Relaxed structures: amorphous SiO2/HfO2 with an oxide layer of 50% Al and 50% Pa

Each slab has the added oxide between SiO2 below and HfO2 above. Learned potentials melted, quenched and relaxed it. DFT then relaxed only its middle, for up to 12 steps.

A slab (Al4Hf24O112Pa4Si24), relaxed in r2SCAN:
168
Lattice="10.5 0 0 0 10.5 0 0 0 29" pbc="T T F"
O 10.183 8.895 5.08
O 0.717 1.18 5.304
O 10.373 3.712 5.429
O 9.416 6.224 5.352
O 7.665 4.291 5.701
O 4.187 0.811 5.798
O 5.076 3.48 5.843
Si 9.2 7.764 5.846
Si 0.645 10.102 5.776
O 7.568 8.087 5.9
O 2.205 9.547 5.931
O 2.51 2.918 5.98
Si 9.216 4.729 6.005
Si 0.905 2.618 6.106
O 4.89 8.663 6.253
Si 3.995 2.358 6.372
Si 6.223 4.49 6.449
O 5.842 6.102 6.411
Si 3.746 9.859 6.472
Si 6.169 7.696 6.709
O 10.27 10.38 7.109
O 9.73 7.758 7.381
O 9.373 4.705 7.635
O 0.59 2.769 7.726
O 4.166 2.169 7.993
O 6.368 3.982 7.977
Si 9.988 9.17 8.123
O 3.679 10.112 8.092
O 6.127 0.39 8.274
O 6.428 7.874 8.333
Si 10.389 3.931 8.648
O 0.977 9.071 8.743
Si 4.596 0.791 8.755
O 8.571 9.499 8.8
Si 7.278 10.264 9.336
Si 6.101 4.512 9.548
O 0.835 4.859 9.642
O 9.539 2.993 9.678
Si 5.934 7.712 9.821
O 6.197 6.103 10.021
O 7.71 1.068 10.205
O 4.672 4.021 10.177
O 4.387 0.482 10.322
O 7.185 3.721 10.421
O 4.441 8.091 10.365
O 6.637 9.115 10.358
Si 8.265 2.537 10.532
Si 4.046 9.542 11.012
Si 1.239 4.768 11.229
O 2.464 9.408 11.257
O 2.414 3.679 11.42
Si 4.031 3.77 11.649
O 10.388 4.422 12.034
O 8.626 2.494 12.116
O 1.833 6.035 12.117
O 4.381 2.316 12.309
O 10.367 9.598 12.284
Si 1.484 9.467 12.514
O 4.884 9.763 12.474
O 7.622 9.127 12.63
O 4.481 4.876 12.741
Si 9.506 3.496 12.992
Si 9.135 9.018 13.194
Si 6.132 8.98 13.257
O 2.065 0.235 13.358
O 9.384 7.449 13.517
O 5.651 7.476 13.463
O 1.717 8.177 13.456
Si 1.801 6.594 13.636
O 10.484 2.535 13.879
Al 4.889 6.004 13.953
Pa 4.66 1.325 14.096
O 6.396 2.348 14.077
O 8.741 4.34 14.147
Al 1.346 1.547 14.164
O 2.763 2.421 14.646
O 0.74 5.909 14.631
O 9.127 9.805 14.622
O 6.198 9.949 14.608
O 3.179 6.414 14.704
O 5.908 5.443 15.334
Pa 9.271 6.335 15.302
O 0.749 0.906 15.708
Hf 6.582 3.467 15.738
O 7.584 7.651 15.684
O 4.786 2.608 15.9
O 8.093 1.847 16.004
O 1.968 8.361 16.078
O 3.972 10.389 16.137
Pa 9.947 2.737 16.248
Pa 7.784 10.025 16.224
Al 3.008 3.059 16.346
Si 3.061 7.202 16.311
O 1.16 3.608 16.385
O 4.585 7.686 16.408
Al 6.152 6.937 16.457
O 8.392 4.529 16.559
Hf 2.103 10.259 16.656
O 3.49 4.501 17.184
O 9.748 6.845 17.334
O 9.463 9.891 17.399
O 2.679 1.698 17.523
O 6.523 8.78 17.714
O 6.296 0.792 17.839
O 6.447 3.414 17.827
O 2.694 6.766 17.878
O 6.526 6.253 18.039
Hf 4.863 9.925 18.053
O 9.915 1.813 18.248
Hf 7.831 4.718 18.513
O 2.774 9.768 18.53
O 9.874 4.682 18.844
Hf 3.11 4.765 19.055
Hf 10.025 6.864 19.319
Hf 9.725 10.141 19.346
Hf 6.26 2.1 19.402
Hf 2.808 1.625 19.499
O 4.323 3.108 19.512
Hf 6.649 7.637 19.519
O 0.705 8.54 19.481
O 4.742 8.479 19.536
O 8.537 8.451 19.55
O 1.647 3.348 19.603
Hf 2.715 7.851 19.609
Hf 10.131 2.947 19.805
O 4.666 0.646 19.888
O 7.97 3.244 19.876
O 4.342 5.997 20.029
O 1.392 6.089 19.989
O 8.066 6.087 20.045
O 8.129 0.624 20.058
O 0.945 0.779 20.062
O 2.858 1.98 21.657
O 6.358 1.977 21.658
O 9.864 1.982 21.659
O 2.857 7.229 21.656
O 6.361 7.226 21.654
O 9.869 7.231 21.657
O 2.855 4.702 21.854
O 6.357 4.699 21.851
O 9.858 4.702 21.851
O 6.358 9.949 21.851
O 2.859 9.952 21.857
O 9.86 9.952 21.856
Hf 1.109 0.567 22.144
Hf 4.608 0.566 22.142
Hf 8.108 0.564 22.143
Hf 1.107 5.819 22.14
Hf 4.606 5.814 22.136
Hf 8.107 5.814 22.138
Hf 2.854 3.229 23.243
Hf 6.355 3.228 23.242
Hf 9.858 3.231 23.243
Hf 2.859 8.478 23.243
Hf 6.358 8.476 23.241
Hf 9.861 8.48 23.245
O 1.108 1.937 23.616
O 4.606 1.932 23.616
O 8.104 1.933 23.614
O 1.108 7.186 23.616
O 4.609 7.181 23.609
O 8.109 7.183 23.609
O 1.104 4.38 23.669
O 4.606 4.374 23.664
O 8.106 4.375 23.665
O 1.11 9.628 23.673
O 4.61 9.622 23.668
O 8.107 9.624 23.668

A slab (Al4Hf24O112Pa4Si24), relaxed in r2SCAN:
168
Lattice="10.5 0 0 0 10.5 0 0 0 29" pbc="T T F"
O 1.71 0.561 5.106
O 2.025 3.406 5.233
O 8.828 3.955 5.544
O 2.77 6.049 5.496
O 9.518 6.581 5.485
O 4.935 7.755 5.609
O 2.35 8.626 5.613
O 10.242 9.147 5.579
Si 1.447 2 5.827
O 10.325 1.927 5.949
Si 1.227 9.735 5.949
O 7.623 1.511 6.054
Si 3.375 7.465 6.064
Si 2.111 4.739 6.209
O 7.717 8.217 6.16
Si 8.882 2.516 6.321
Si 9.522 5.212 6.328
Si 9.323 7.994 6.268
Si 6.15 8.318 6.58
O 0.576 4.932 6.708
O 5.924 9.937 6.672
Si 6.875 0.625 7.22
O 2.175 1.933 7.284
O 3.033 4.495 7.505
O 1.116 10.161 7.538
O 8.635 5.38 7.696
O 3.365 7.484 7.689
O 9.944 7.774 7.774
O 8.842 2.826 7.919
O 5.944 7.46 7.96
O 8.086 10.448 8.065
O 5.98 1.523 8.213
Si 1.67 0.915 8.436
Si 8.258 4.146 8.671
Si 4.543 7.228 8.779
O 6.67 3.954 8.894
Si 3.336 4.45 9.07
O 2.908 0.39 9.34
Si 5.745 2.686 9.303
O 4.216 3.135 9.299
O 0.756 1.811 9.441
O 4.207 5.777 9.45
Si 10.113 7.932 9.378
O 9.785 9.476 9.737
Si 8.401 10.287 9.704
O 1.987 4.196 9.969
O 9.068 6.888 9.995
O 4.571 8.311 9.958
O 8.978 4.405 10.072
O 1.036 7.74 10.183
O 8.521 1.184 10.492
Si 1.349 2.822 10.58
O 7.403 9.344 10.649
O 6.067 2.248 10.823
Si 2.811 0.489 10.961
Si 8.695 5.75 11.104
O 2.526 2.02 11.393
O 1.556 10.081 11.419
Si 4.338 8.723 11.492
O 0.153 3.09 11.633
Si 1.453 8.467 11.602
O 4.144 10.342 11.601
O 7.499 4.727 11.834
O 7.79 6.97 12.04
O 2.98 7.987 12.008
Si 7.269 8.509 12.041
Pa 7.741 2.428 12.074
O 9.95 5.589 12.188
O 5.659 8.431 12.374
Si 10.467 4.186 12.828
O 0.41 8.26 12.804
O 7.188 1.042 13.415
O 7.967 9.087 13.393
O 9.132 3.648 13.63
O 6.489 3.542 13.684
O 1.247 4.25 13.741
Pa 7.568 5.365 13.996
Hf 9.799 8.717 14.345
O 4.615 1.605 14.677
Hf 4.794 3.617 14.845
O 5.469 5.639 14.755
O 9.979 0.003 14.945
O 8.943 6.784 14.87
Pa 6.289 10.243 15.001
O 5.787 8.285 15.174
Al 1.29 3.679 15.395
O 3.006 3.51 15.629
O 1.115 1.979 15.865
O 0.444 7.813 15.907
Al 5.07 6.916 15.963
O 2.221 10.072 15.987
Hf 3.107 1.299 16.078
O 7.778 4.813 16.124
O 0.211 4.723 16.238
Al 10.05 6.333 16.238
Al 10.13 1.099 16.29
O 3.396 7.05 16.283
O 7.794 9.836 16.357
O 4.825 10.427 16.531
O 5.46 3.662 16.647
O 9.048 2.419 16.686
Hf 2.157 8.379 16.911
Si 6.515 4.753 17.178
O 6.003 6.303 17.426
Hf 9.326 3.928 17.846
O 9.505 6.092 17.898
O 9.989 0.338 17.962
O 3.425 1.528 18.036
O 6.596 1.047 18.249
Hf 8.064 10.07 18.381
O 7.175 4.178 18.505
O 1.234 7.739 18.596
O 3.548 8.657 18.601
Hf 4.771 10.297 18.587
O 0.669 3.144 18.721
O 3.089 4.942 18.803
O 6.291 8.94 18.874
O 8.702 8.404 19.301
Hf 10.26 1.577 19.648
Pa 2.981 3.015 19.602
O 8.801 3.017 19.624
Hf 3.028 6.804 19.571
Hf 10.116 7.019 19.612
Hf 6.77 7.136 19.647
Hf 6.778 2.383 19.717
O 4.955 3.321 19.85
O 8.375 0.639 20.153
O 1.58 1.072 20.21
O 8.363 6.027 20.221
O 4.986 6.404 20.151
O 4.996 0.769 20.253
O 1.317 5.976 20.29
O 3.185 2.036 21.819
O 6.686 2.044 21.824
O 10.179 2.04 21.813
O 3.194 7.285 21.814
O 6.701 7.292 21.818
O 10.184 7.286 21.809
O 3.19 4.758 22.014
O 6.689 4.764 22.021
O 10.189 4.758 22.01
O 3.192 10.009 22.006
O 6.691 10.013 22.013
O 10.187 10.013 22.003
Hf 1.438 0.625 22.292
Hf 4.941 0.628 22.304
Hf 8.438 0.632 22.298
Hf 1.439 5.871 22.296
Hf 4.941 5.876 22.303
Hf 8.443 5.879 22.3
Hf 3.186 3.287 23.406
Hf 6.687 3.293 23.41
Hf 10.186 3.288 23.402
Hf 3.192 8.539 23.396
Hf 6.695 8.541 23.402
Hf 10.19 8.54 23.392
O 1.431 1.991 23.767
O 4.933 1.994 23.78
O 8.439 1.998 23.776
O 1.437 4.434 23.83
O 4.934 4.437 23.834
O 8.44 4.442 23.831
O 1.44 7.243 23.762
O 4.946 7.244 23.773
O 8.45 7.248 23.775
O 1.441 9.685 23.817
O 4.941 9.685 23.826
O 8.443 9.691 23.824

A slab (Al4Hf24O112Pa4Si24), relaxed in r2SCAN:
168
Lattice="10.5 0 0 0 10.5 0 0 0 29" pbc="T T F"
O 8.546 9.016 5.138
O 9.991 1.163 5.335
O 8.214 6.169 5.368
O 1.482 3.083 5.764
O 9.409 3.753 5.781
Si 7.879 7.685 5.902
Si 9.007 10.452 5.89
O 6.736 4.058 5.964
O 2.165 5.665 6.047
O 7.59 0.715 6.107
Si 10.462 2.546 6.124
O 6.249 7.796 6.057
Si 8.198 4.75 6.211
O 4.088 3.887 6.384
O 3.49 7.952 6.351
Si 2.477 4.132 6.532
O 5.176 10.099 6.573
Si 4.969 8.501 6.795
Si 2.273 7.023 6.945
Si 5.566 3.624 7.012
O 0.841 7.789 6.994
Si 6.334 0.602 7.125
O 9.816 9.944 7.215
O 5.664 2.043 7.325
O 8.616 7.689 7.339
O 10.492 2.224 7.707
Si 10.016 8.405 7.716
O 8.33 4.993 7.828
O 2.137 4.033 8.117
O 5.89 4.426 8.411
O 4.992 8.235 8.384
O 6.987 0.029 8.49
O 2.608 6.528 8.47
Si 7.31 4.896 9.092
Si 0.267 1.787 9.226
O 1.769 1.177 9.267
Si 2.097 5.18 9.253
O 10.405 8.243 9.278
O 0.558 5.639 9.636
O 3.015 9.422 9.737
O 7.176 6.335 9.812
Si 4.42 8.635 9.831
O 9.82 0.63 9.927
O 7.892 8.814 9.989
Si 6.93 10.103 10.035
O 0.105 3.043 10.269
O 7.671 3.827 10.258
Si 0.262 7.065 10.321
Si 2.417 0.257 10.431
O 2.911 4.681 10.514
O 5.436 9.72 10.457
Si 7.886 7.427 10.761
O 4.476 7.397 10.852
O 7.334 0.632 11.211
O 9.374 6.896 11.202
O 1.524 7.44 11.247
O 3.473 1.135 11.252
Si 10.169 0.209 11.485
O 1.255 10.322 11.488
Si 10.371 3.143 11.883
Si 7.512 3.937 11.877
Al 2.736 4.303 12.192
O 7.15 7.628 12.2
O 9.442 9.442 12.157
O 6.444 5.07 12.268
O 10.025 1.604 12.362
O 9.08 4.064 12.413
Hf 5.314 6.646 12.432
O 1.099 3.86 12.601
Si 6.818 1.084 12.698
O 6.983 2.674 12.671
Si 3.822 1.53 12.806
O 3.112 5.986 12.849
Si 1.971 7.201 12.792
O 3.825 3.145 12.882
O 5.277 0.818 13.07
O 0.531 7.01 13.524
O 2.686 8.465 13.518
O 7.768 0.458 13.842
O 2.783 0.865 13.831
Pa 9.146 7.973 13.755
O 5.308 7.539 14.184
Al 1.96 9.935 14.269
O 0.201 9.966 14.471
O 8.457 6.014 14.563
O 10.429 2.537 15.145
Pa 9.455 4.327 15.281
O 8.513 8.96 15.345
Pa 9.185 0.661 15.431
O 7.996 2.491 15.732
O 2.959 5.928 15.667
Pa 4.02 7.784 15.75
O 0.293 5.788 15.822
O 5.144 3.288 15.945
O 2.43 9.404 15.916
Al 4.118 4.663 16.189
O 5.301 5.955 16.587
Hf 6.536 2.709 17.156
O 0.173 0.815 17.387
O 8.161 4.54 17.363
O 5.27 8.55 17.42
O 7.985 0.264 17.487
O 0.29 4.016 17.546
Hf 1.312 6.03 17.47
O 0.295 7.886 17.507
O 2.96 4.206 17.553
O 2.825 7.645 17.683
O 2.706 0.802 17.789
Hf 1.538 9.514 17.821
O 7.766 7.822 17.944
O 5.569 1.247 18.028
Hf 6.816 5.998 17.977
Hf 1.531 2.462 18.052
Al 6.838 9.446 18.28
O 5.861 4.059 18.493
Hf 9.308 0.739 19.105
Hf 9.396 4.208 19.127
O 0.05 5.997 19.11
Hf 9.463 7.803 19.121
Hf 4.144 0.687 19.196
Hf 4.24 7.937 19.179
Hf 4.094 4.53 19.278
O 0.075 9.583 19.319
O 5.366 6.308 19.354
O 0.222 2.405 19.501
O 8.152 2.515 19.457
O 3.075 2.602 19.598
O 2.827 6.048 19.641
O 2.812 9.493 19.554
O 5.45 9.576 19.576
O 8.1 5.886 19.652
O 8.072 9.582 19.681
O 4.006 0.782 21.284
O 9.258 0.785 21.293
O 4.005 4.287 21.286
O 9.255 4.288 21.293
O 4.007 7.785 21.284
O 9.258 7.784 21.292
O 1.479 0.79 21.484
O 6.731 0.792 21.484
O 1.477 4.289 21.481
O 6.73 4.291 21.484
O 1.48 7.789 21.483
O 6.731 7.791 21.486
Hf 2.593 2.54 21.769
Hf 7.845 2.54 21.776
Hf 2.594 6.039 21.769
Hf 7.845 6.04 21.778
Hf 2.595 9.539 21.769
Hf 7.846 9.54 21.777
Hf 0.01 0.789 22.876
Hf 5.258 0.788 22.869
Hf 0.01 4.289 22.875
Hf 5.258 4.289 22.87
Hf 0.01 7.788 22.875
Hf 5.258 7.789 22.871
O 3.963 2.538 23.239
O 9.215 2.541 23.249
O 3.965 6.041 23.241
O 3.965 9.537 23.242
O 9.217 9.537 23.25
O 1.156 2.54 23.297
O 6.404 2.54 23.297
O 1.158 6.038 23.296
O 6.405 6.039 23.298
O 9.216 6.041 23.251
O 1.157 9.54 23.296
O 6.405 9.542 23.297

A slab (Al4Hf24O112Pa4Si24), relaxed in r2SCAN:
168
Lattice="10.5 0 0 0 10.5 0 0 0 29" pbc="T T F"
O 1.194 2.421 5.093
O 9.444 0.815 5.453
O 3.773 2.955 5.518
O 1.853 4.984 5.476
O 1.628 7.661 5.571
O 5.391 8.342 5.727
Si 2.246 3.444 5.811
O 3.962 6.274 5.797
O 7.312 9.922 5.752
O 5.031 0.62 5.867
Si 0.433 1.247 5.915
O 1.341 10.381 5.872
O 9.752 8.802 6.041
Si 2.404 6.354 6.166
O 6.418 5.698 6.298
Si 0.856 8.887 6.309
Si 5.823 9.786 6.341
Si 8.786 10.09 6.304
Si 4.861 2.137 6.425
O 6.269 3.005 6.437
Si 5.295 6.881 6.441
Si 6.443 4.4 7.29
O 0.125 1.775 7.418
O 2.088 3.343 7.41
O 2.34 6.485 7.795
O 1.108 8.76 7.907
O 8.699 10.322 7.92
O 4.353 1.982 7.977
O 5.27 7.155 8.043
O 5.719 9.681 7.969
O 5.158 4.375 8.286
O 7.704 4.504 8.321
Si 0.986 2.712 8.398
Si 1.553 7.498 8.808
Si 5.941 8.342 8.898
O 0.121 3.906 9.046
O 7.535 8.262 9.164
Si 3.61 1.712 9.397
O 1.978 1.944 9.43
Si 8.36 9.665 9.37
O 0.456 6.568 9.566
Si 4.853 4.387 9.882
Si 7.715 4.377 9.933
O 2.563 8.214 9.868
O 3.78 0.203 9.959
Si 0.029 5.105 10.107
O 7.423 0.227 10.186
O 7.677 2.821 10.253
O 4.337 2.891 10.289
O 5.135 8.463 10.278
O 9.617 9.352 10.348
O 6.3 4.903 10.545
O 8.967 5.176 10.57
Si 3.683 9.184 10.565
O 3.95 5.471 10.672
Si 7.999 1.488 11.038
O 9.623 1.345 11.068
O 0.948 4.561 11.313
Si 10.096 10.355 11.57
O 1.14 10.241 11.762
O 3.587 9.18 12.167
O 7.45 1.489 12.56
Si 1.894 4.788 12.565
O 2.299 6.393 12.64
Pa 4.675 5.883 12.729
O 3.289 4.002 12.855
Al 2.277 9.961 13.014
O 9.243 10.136 12.97
O 6.324 4.854 13.323
Si 8.011 0.451 13.703
O 2.565 1.072 13.726
O 6.101 7.289 13.721
O 1.109 4.554 13.974
O 1.56 8.75 14.089
O 6.886 9.965 14.197
O 9.572 6.586 14.541
Pa 7.684 5.896 14.716
Pa 1.378 6.86 14.655
O 3.757 6.043 14.776
Pa 2.344 2.645 14.935
Al 6.032 8.664 14.869
O 8.495 1.335 14.995
O 4.361 8.915 15.371
O 0.317 2.359 15.533
O 4.403 3.162 15.586
O 8.523 3.913 15.779
Si 9.26 2.432 15.895
O 6.359 5.096 16.062
O 7.114 7.797 16.078
O 2.516 0.475 16.372
Si 3.886 10.038 16.413
O 5.096 0.586 16.497
O 2.31 4.189 16.518
Hf 4.289 5.172 16.518
O 1.776 7.393 16.533
Al 4.936 2.232 17.003
O 8.925 2.304 17.515
Hf 7.452 3.916 17.696
O 5.251 3.917 17.907
O 5.35 6.524 17.919
O 3.535 9.318 17.911
O 8.15 5.792 18.055
Hf 7.022 7.547 18.093
O 6.418 1.993 18.194
O 3.515 2.172 18.158
O 3.126 5.772 18.229
O 0.934 2.279 18.339
O 0.582 5.772 18.359
O 0.866 9.333 18.36
O 6.341 9.449 18.424
Hf 2.094 0.562 18.492
Hf 1.882 7.496 18.532
Hf 1.904 4.095 18.585
Al 7.011 0.492 18.889
O 8.699 7.822 19.346
O 8.667 0.442 19.436
O 8.588 3.89 19.501
Hf 9.851 2.273 19.594
Hf 4.601 5.837 19.738
Hf 9.593 5.787 19.653
Hf 4.64 9.282 19.742
Hf 4.757 2.545 19.782
Hf 9.957 9.328 19.801
O 3.383 7.638 19.918
O 3.396 0.4 19.971
O 3.33 4.039 20.021
O 0.621 0.601 20.215
O 0.515 4.044 20.192
O 0.582 7.538 20.221
O 5.949 7.5 20.187
O 5.91 0.645 20.266
O 5.905 4.175 20.275
O 4.705 2.332 21.868
O 9.955 2.334 21.867
O 4.704 5.835 21.867
O 9.954 5.835 21.865
O 4.704 9.333 21.866
O 9.954 9.336 21.865
O 1.983 2.326 22.063
O 7.232 2.328 22.064
O 1.982 5.825 22.062
O 7.233 5.826 22.065
O 1.982 9.326 22.062
O 7.232 9.326 22.062
Hf 0.87 7.577 22.349
Hf 0.869 0.577 22.351
Hf 6.119 0.576 22.35
Hf 0.87 4.076 22.351
Hf 6.12 4.078 22.352
Hf 6.12 7.577 22.351
Hf 3.455 2.326 23.453
Hf 8.706 2.327 23.452
Hf 3.455 5.826 23.452
Hf 8.706 5.827 23.451
Hf 3.456 9.325 23.451
Hf 8.706 9.326 23.451
O 4.751 0.578 23.823
O 10.001 0.581 23.824
O 4.75 4.081 23.823
O 10.001 4.082 23.821
O 4.751 7.581 23.824
O 10.001 7.582 23.822
O 2.31 0.576 23.877
O 7.56 0.577 23.875
O 2.309 4.075 23.877
O 7.56 4.076 23.879
O 2.31 7.575 23.875
O 7.561 7.576 23.876

A slab (Al4Hf24O112Pa4Si24), relaxed in r2SCAN:
168
Lattice="10.5 0 0 0 10.5 0 0 0 29" pbc="T T F"
O 4.05 3.231 5.213
O 6.595 4.036 5.286
O 1.349 4.02 5.466
O 7.47 6.649 5.476
O 6.12 1.372 5.623
O 5.039 7.69 5.631
O 3.249 5.728 5.696
Si 5.555 2.891 5.798
O 6.96 9.418 5.833
Si 2.902 4.169 5.946
O 9.084 4.483 5.884
Si 7.578 5.099 6.05
Si 6.583 7.89 6.112
O 8.576 0.774 6.304
Si 0.034 3.964 6.45
Si 3.808 7.034 6.46
Si 7.029 0.372 6.559
O 2.605 8.134 6.57
O 0.008 2.388 6.838
O 0.534 10.145 6.802
Si 9.966 0.881 7.114
O 5.448 2.96 7.404
O 2.979 3.756 7.537
Si 1.488 8.949 7.456
O 0.316 5.029 7.642
O 6.995 5.216 7.585
O 6.71 7.757 7.737
O 4.504 6.445 7.834
O 0.514 7.755 8.012
O 6.599 0.377 8.183
Si 6.077 6.374 8.304
Si 4.164 3.02 8.361
O 2.411 9.719 8.541
O 9.461 0.794 8.644
Si 0.559 6.25 8.652
O 3.743 1.508 8.77
O 2.059 6.109 9.273
Si 2.564 0.606 9.433
O 1.257 1.53 9.468
O 4.724 3.723 9.682
O 9.911 5.948 9.776
Si 10.194 1.625 9.9
O 6.176 6.201 9.866
Pa 6.249 10.055 10.142
O 9.91 3.212 10.212
O 8.154 9.444 10.457
O 5.826 1.457 10.72
Si 10.066 4.733 10.886
Si 2.286 6.098 10.888
O 3.021 0.308 10.956
Si 5.316 2.996 11.011
O 5.358 8.318 11.015
O 9.907 0.734 11.206
O 3.893 5.996 11.246
Si 5.39 6.674 11.213
O 1.131 4.996 11.368
O 1.927 7.597 11.373
O 6.626 3.732 11.517
Si 9.152 9.881 11.741
O 4.023 3.007 11.945
O 8.877 4.94 11.986
O 10.223 8.727 12.087
O 6.382 6.144 12.385
Si 7.326 4.789 12.533
Si 2.943 0.395 12.614
Si 1.204 8.325 12.615
O 8.117 10.151 12.898
O 1.976 9.686 13.021
O 4.394 0.435 13.203
O 2.25 1.891 13.335
Si 3.367 3.277 13.391
O 2.511 4.587 13.51
O 1.192 7.235 13.819
O 7.238 4.213 14.039
O 10.464 0.753 14.289
O 0.05 3.363 14.379
O 6.743 1.296 14.453
O 4.51 3.243 14.5
Si 0.899 2.01 14.587
Al 2.364 5.929 14.583
Pa 8.471 0.202 15.075
O 3.808 6.663 15.065
O 9.281 6.072 15.244
Pa 5.054 0.665 15.416
Al 5.899 4.01 15.356
O 4.072 9.507 15.533
O 9.365 8.942 15.575
Hf 0.185 7.522 15.723
Pa 9.075 4.206 15.782
O 1.791 2.025 15.909
O 6.741 9.705 15.878
O 1.36 5.731 16.002
O 8.582 2.264 16.159
O 1.816 8.647 16.168
O 6.663 5.209 16.349
Al 3.685 7.911 16.251
O 5.818 2.675 16.524
O 5.11 7.933 17.434
O 0.144 3.908 17.589
O 0.156 7.337 17.737
O 0.39 0.339 17.76
O 8.158 0.286 17.793
O 5.617 0.407 17.773
O 2.917 0.391 17.887
O 2.802 3.875 17.895
O 2.817 7.248 17.88
O 7.781 7.247 17.95
Hf 7.017 2.03 18.022
Hf 1.605 2.065 17.982
O 7.971 3.986 18.012
Hf 6.757 9.079 17.968
Hf 1.553 5.549 18.068
Al 6.99 5.598 18.088
Hf 1.581 9.208 18.129
O 5.399 5.533 18.962
Hf 9.536 0.328 19.33
O 5.446 2.342 19.331
Hf 4.284 7.387 19.288
Hf 4.295 0.404 19.356
Hf 4.15 3.906 19.394
Hf 9.495 3.877 19.388
Hf 9.333 7.352 19.353
O 0.172 2.154 19.476
O 0.142 5.595 19.548
O 0.131 9.069 19.574
O 5.459 9.116 19.602
O 2.922 9.107 19.749
O 8.123 9.117 19.743
O 2.907 2.113 19.788
O 8.161 2.069 19.782
O 2.919 5.628 19.818
O 8.088 5.628 19.821
O 4.041 0.371 21.466
O 9.29 0.372 21.459
O 4.038 3.867 21.467
O 9.288 3.869 21.461
O 4.036 7.365 21.46
O 9.285 7.367 21.455
O 1.505 7.368 21.649
O 6.756 7.367 21.649
O 1.511 0.37 21.66
O 6.758 0.367 21.657
O 1.508 3.868 21.661
O 6.757 3.866 21.659
Hf 7.874 2.117 21.944
Hf 2.622 5.62 21.944
Hf 7.872 5.618 21.938
Hf 2.622 9.117 21.942
Hf 7.872 9.117 21.936
Hf 2.625 2.12 21.951
Hf 0.035 0.367 23.047
Hf 0.033 3.868 23.049
Hf 0.033 7.367 23.041
Hf 5.285 7.365 23.044
Hf 5.286 0.365 23.051
Hf 5.286 3.866 23.052
O 3.988 2.12 23.43
O 9.236 2.12 23.421
O 3.986 5.621 23.422
O 9.235 5.623 23.417
O 3.988 9.116 23.416
O 9.237 9.119 23.412
O 1.179 2.118 23.474
O 6.431 2.114 23.47
O 1.177 5.621 23.468
O 6.43 5.618 23.466
O 1.18 9.115 23.466
O 6.431 9.113 23.466
